Relaxed structures: Pt on AlGaAs2(110)

The contact is strained to fit the semiconductor's face, in one or more orientations, and the learned potential PET-MAD chose the terminations. DFT then relaxed each cell, with the semiconductor's middle held.

A periodic cell with two interfaces (Al24As39Ga19Pt60), relaxed in r2SCAN:
142
Lattice="4.0147 5.6667 0 -8.0294 5.6667 0 -4.6948 -0.1183 39.375" pbc="T T T"
Al -2.007 2.833 0
Al 2.007 2.833 0
As -4.015 4.245 0
As 0 4.245 0
Al -2.007 8.5 0
As -4.015 9.911 0
As -2.007 1.422 2.007
Ga -8.029 5.667 2.007
Ga -4.015 5.667 2.007
Ga 0 5.667 2.007
As -6.022 7.089 2.007
As -2.007 7.089 2.007
Al -2.007 2.833 4.015
As -4.015 4.245 4.015
As 0 4.245 4.015
Al -6.022 8.5 4.015
Al -2.007 8.5 4.015
As -4.015 9.911 4.015
As -2.007 1.422 6.022
Ga -8.029 5.667 6.022
Ga -4.015 5.667 6.022
Ga 0 5.667 6.022
As -6.022 7.089 6.022
As -2.007 7.089 6.022
Al -1.951 2.902 7.923
As -4.043 4.171 7.969
As -0.013 4.355 8.023
Al -6.246 8.326 8.165
Al -2.052 8.385 8.248
As -4.013 9.913 8.223
Pt -6.985 6.183 9.372
Ga -3.883 5.871 9.672
As -1.107 1.516 9.812
Ga -0.727 5.431 10.182
Pt -4.949 8.141 10.195
Pt -2.16 7.434 10.49
As 1.327 3.839 11.361
Pt -1.052 3.264 11.51
Pt 1.43 6.339 11.512
Ga -5.773 6.055 11.573
As -4.168 2.625 11.679
Pt -3.196 4.883 11.918
Pt -3.26 9.72 11.871
As -8.594 5.763 13.072
Pt -5.557 8.207 13.069
Pt -1.796 7.192 13.399
Al -1.06 4.792 13.568
As -4.103 6.361 13.646
Pt -2.818 2.609 13.801
Pt -0.071 2.272 14.03
As -6.451 3.843 14.149
Pt 1.401 4.846 14.114
Pt -8.043 5.225 15.454
Pt -0.216 6.556 15.538
Pt -4.006 8.077 15.515
Pt -5.15 5.34 15.566
Al -6.495 8.6 15.821
Al -1.764 1.329 15.865
Pt -1.303 3.947 15.871
Al -3.802 3.359 16.027
Al -2.652 6.086 16.248
Pt -6.59 4.353 17.731
Pt -5.859 6.951 17.723
Pt -5.137 9.518 17.775
Pt 1.055 5.882 17.919
Pt -8.407 6.391 17.862
Pt -4.813 2.248 18.002
Pt -7.7 8.973 17.985
Pt -2.236 2.768 18.138
Pt -4.076 4.878 18.17
Pt -3.341 7.495 18.177
Pt -1.466 5.318 18.289
Pt -7.132 7.371 20.246
Pt -7.859 4.79 20.266
Pt -6.409 9.95 20.328
Pt -1.675 1.239 20.375
Pt -6.08 2.782 20.466
Pt -0.223 6.406 20.495
Pt -3.497 3.296 20.637
Pt -0.926 3.805 20.749
Pt -5.337 5.331 20.664
Pt -2.791 5.857 20.701
Pt -4.623 7.905 20.661
Al -2.669 0.081 22.423
Pt -8.231 6.339 22.523
Ga -4.744 2.567 22.744
Pt -6.75 4.093 22.787
Pt -6.955 8.757 22.776
Pt -1.102 5.686 22.932
Pt -2.271 3.222 23.083
As -4.613 8.077 23.064
Pt -4.132 5.651 23.158
Pt -9.604 4.746 24.447
Pt -6.427 6.274 24.58
Al -8.978 7.29 24.638
Pt -2.526 7.449 24.574
Pt -3.431 1.407 24.71
Pt -0.349 3.911 25.011
Al -2.583 4.974 25.083
Pt -4.76 3.773 25.288
Al -7.342 4.028 25.339
As -6.769 10.496 26.611
Pt -8.466 5.906 26.668
Pt -0.879 6.093 26.719
As -5.507 6.956 26.677
Pt -3.26 7.771 27.206
Pt -2.051 2.465 27.263
As -4.538 2.771 27.497
Pt -7.369 8.258 27.548
Pt -6.072 4.769 27.605
Pt -3.186 4.976 27.672
Ga -8.562 3.862 28.309
Ga -0.932 4.398 28.67
As -10.158 6.825 29.375
Pt -7.744 6.214 29.453
As -3.232 6.826 29.472
Ga -5.317 5.675 29.803
Pt -6.498 9.816 29.776
Al -7.15 7.883 31.092
As -8.479 4.476 31.156
Al -2.595 2.673 31.298
As -0.705 4.222 31.272
Al -6.715 2.7 31.354
As -4.671 3.995 31.431
Ga -8.71 5.548 33.353
Ga -4.695 5.548 33.353
Ga -0.68 5.548 33.353
As -10.717 6.971 33.353
As -6.702 6.971 33.353
As -2.687 6.971 33.353
Al -6.702 2.715 35.36
Al -2.688 2.715 35.36
As -8.71 4.126 35.36
As -4.695 4.126 35.36
Al -6.702 8.382 35.36
As -8.71 9.793 35.36
Ga -8.71 5.548 37.368
Ga -4.695 5.548 37.368
Ga -0.68 5.548 37.368
As -10.717 6.971 37.368
As -6.702 6.971 37.368
As -2.687 6.971 37.368

A periodic cell with two interfaces (Al22As39Ga20Pt57), relaxed in r2SCAN:
138
Lattice="0 5.6667 0 -12.0441 0 0 2.6265 -0.0271 39.4592" pbc="T T T"
Al -10.037 2.833 0
Al -6.022 2.833 0
Al -2.007 2.833 0
As -8.029 4.245 0
As -4.015 4.245 0
As 0 4.245 0
Ga -8.029 0 2.007
Ga -4.015 0 2.007
Ga 0 0 2.007
As -10.037 1.422 2.007
As -6.022 1.422 2.007
As -2.007 1.422 2.007
Al -10.037 2.833 4.015
Al -6.022 2.833 4.015
Al -2.007 2.833 4.015
As -8.029 4.245 4.015
As -4.015 4.245 4.015
As 0 4.245 4.015
Ga -8.029 0 6.022
Ga -4.015 0 6.022
Ga 0 0 6.022
As -10.037 1.422 6.022
As -6.022 1.422 6.022
As -2.007 1.422 6.022
Al -10.06 2.833 8.031
Al -6.008 2.835 8.036
As -8.028 4.219 7.997
As -4.002 4.257 8.039
Al -1.999 2.827 8.068
As -0.017 4.266 8.054
Ga -8.005 0.063 9.906
Ga -4.011 0.134 9.948
As -10.049 1.387 10.01
Ga -0.066 0.06 10.053
As -6.026 1.494 10.093
As -2.029 1.552 10.196
Pt -10.046 2.834 11.914
Pt -5.847 2.934 12.042
As -7.951 4.217 11.979
As -0.048 4.152 12.037
As -3.94 4.497 12.077
Pt -2.085 2.865 12.315
Pt -3.464 0.694 13.769
Ga -10.3 1.261 13.912
Pt -8.079 5.621 13.944
Pt -8.056 2.753 13.955
Pt -10.595 4.324 14.024
Al -5.868 1.472 14.222
Pt -5.466 4.471 14.186
Pt -1.267 4.675 14.332
Pt -0.71 1.79 14.429
Al -3.245 3.115 14.555
Pt 0.626 0.152 16.112
Pt -9.014 1.533 16.175
Al 0.752 3.023 16.227
Pt -8.992 4.36 16.245
Pt -6.515 0.163 16.319
Pt -4.165 1.65 16.341
Pt -6.58 3.005 16.267
Pt -4.055 4.586 16.462
Al -1.882 0.3 16.666
Pt -1.821 3.04 16.703
Pt -0.126 1.578 18.313
Pt -0.091 4.413 18.322
Pt -9.782 0.171 18.421
Pt -9.813 2.979 18.4
Pt -7.45 1.61 18.546
Pt -5.095 3.036 18.618
Pt -7.465 4.413 18.572
Pt -5.132 0.209 18.701
Pt -2.765 1.569 18.857
Pt -2.739 4.484 18.852
Pt -0.9 0.225 20.632
Pt -0.893 3.008 20.557
Pt -10.593 1.6 20.657
Pt -10.586 4.426 20.653
Pt -8.255 0.196 20.795
Pt -8.251 3.016 20.84
Pt -5.922 1.623 20.913
Pt -5.914 4.434 20.901
Pt -3.545 3.026 21.019
Pt -3.558 0.184 21.076
Pt -1.712 4.391 22.799
Pt 0.63 0.124 22.97
Pt 0.657 2.998 22.988
Pt -9.055 4.449 23.045
Pt -1.678 1.498 23.06
Pt -9.071 1.598 23.082
Pt -6.705 0.212 23.217
Pt -4.372 1.636 23.204
Pt -6.783 3.045 23.212
Pt -4.363 4.449 23.229
Ga -2.681 3.012 24.793
Al 0.029 1.601 25.022
Al -4.448 0.211 25.173
Al -7.624 1.612 25.243
Pt -9.997 0.144 25.281
Pt -0.405 4.158 25.311
Pt -5.222 3.058 25.374
Pt -9.842 2.932 25.468
Pt -7.467 4.753 25.514
Pt -2.093 0.542 25.92
Pt -5.758 0.774 27.045
As -9.366 4.528 27.233
Pt -3.455 2.503 27.324
As -1.693 4.294 27.382
Pt -7.549 2.913 27.479
As -5.392 4.044 27.654
As 0.599 1.572 29.147
As -7.487 1.42 29.408
Ga -1.21 -0.011 29.513
Ga -9.567 0.098 29.527
As -3.221 1.404 29.497
Ga -5.336 0.203 29.618
Al 0.621 2.688 31.343
Al -7.432 2.837 31.426
As -9.459 4.206 31.419
As -5.395 4.217 31.43
Al -3.344 2.85 31.454
As -1.323 4.196 31.467
As -7.41 1.395 33.437
As -3.395 1.395 33.437
As 0.619 1.395 33.437
Ga -9.418 5.64 33.437
Ga -5.403 5.64 33.437
Ga -1.388 5.64 33.437
Al -7.41 2.806 35.444
Al -3.395 2.806 35.444
Al 0.619 2.806 35.444
As -9.418 4.218 35.444
As -5.403 4.218 35.444
As -1.388 4.218 35.444
As -7.41 1.395 37.452
As -3.395 1.395 37.452
As 0.619 1.395 37.452
Ga -9.418 5.64 37.452
Ga -5.403 5.64 37.452
Ga -1.388 5.64 37.452

A periodic cell with two interfaces (Al16As24Ga12Pt39), relaxed in r2SCAN:
91
Lattice="0 5.6667 0 -8.0294 0 0 -1.1104 2.0522 38.0997" pbc="T T T"
Al -6.022 2.833 0
Al -2.007 2.833 0
As -4.015 4.245 0
As 0 4.245 0
As -6.022 1.422 2.007
As -2.007 1.422 2.007
Ga -8.029 5.667 2.007
Ga -4.015 5.667 2.007
Al -6.022 2.833 4.015
Al -2.007 2.833 4.015
As -8.029 4.245 4.015
As -4.015 4.245 4.015
As -6.022 1.422 6.022
As -2.007 1.422 6.022
Ga -8.029 5.667 6.022
Ga -4.015 5.667 6.022
As -8.107 4.163 7.929
Al -6.04 2.85 8.025
As -3.937 4.161 7.951
Al -1.978 2.564 8.245
As -5.513 1.603 10.071
Ga -3.307 5.238 10.058
Ga -8.181 5.281 10.099
Pt -0.438 2.135 10.34
Pt -3.098 1.97 10.4
Pt -5.736 4.084 10.494
Pt -1.784 4.186 11.738
Pt -6.724 6.298 11.942
Al -1.545 0.999 12.299
Al -7.231 3.567 12.353
As -4.305 3.813 12.609
Pt -2.946 2.294 13.918
Pt -5.651 2.242 13.971
Pt -8.317 5.15 13.956
Pt -8.335 2.303 14.09
Pt -2.961 5.281 14.074
Pt -5.644 5.163 14.153
Pt -1.63 3.778 16.039
Pt -7.011 0.883 16.07
Pt -4.311 0.93 16.126
Pt -1.635 0.932 16.092
Pt -6.995 3.707 16.132
Pt -4.308 3.714 16.059
Pt -2.971 2.37 18.018
Pt -5.659 5.103 18.048
Pt -2.975 5.175 18.036
Pt -8.337 2.313 18.059
Pt -5.649 2.276 18.054
Pt -8.339 5.182 18.08
Pt -6.978 3.703 19.991
Pt -1.639 3.827 19.991
Pt -4.323 6.547 19.967
Pt -4.326 3.722 20.078
Pt -7.005 6.448 20.111
Pt -1.622 6.583 20.064
Al -5.652 4.962 21.784
Pt -8.287 2.446 21.932
Pt -2.973 2.4 21.97
Pt -3.026 5.259 22.111
Pt -5.637 1.983 22.169
Al -1.453 3.988 23.53
Al -7.349 6.388 23.526
Pt -6.922 4.024 23.74
Al -4.205 6.541 23.866
Pt -1.659 1.337 24.057
Pt -4.026 3.663 24.19
Pt -6.096 1.979 25.319
As -8.392 6.699 26.043
Pt -3.468 1.493 26.132
As -4.134 4.831 26.303
Pt -6.549 5.18 26.382
Ga -5.331 1.737 27.889
Ga -1.058 2.266 28.055
As -3.27 3.372 28.117
As -7.017 3.563 28.101
As -1.104 6.351 30.002
Al -7.11 4.925 30.113
Al -3.103 4.899 30.087
As -5.108 6.29 30.08
Ga -5.125 2.052 32.078
Ga -1.11 2.052 32.078
As -7.132 3.474 32.078
As -3.118 3.474 32.078
Al -7.132 4.886 34.085
Al -3.118 4.886 34.085
As -5.125 6.297 34.085
As -1.11 6.297 34.085
Ga -5.125 2.052 36.092
Ga -1.11 2.052 36.092
As -7.132 3.474 36.092
As -3.118 3.474 36.092
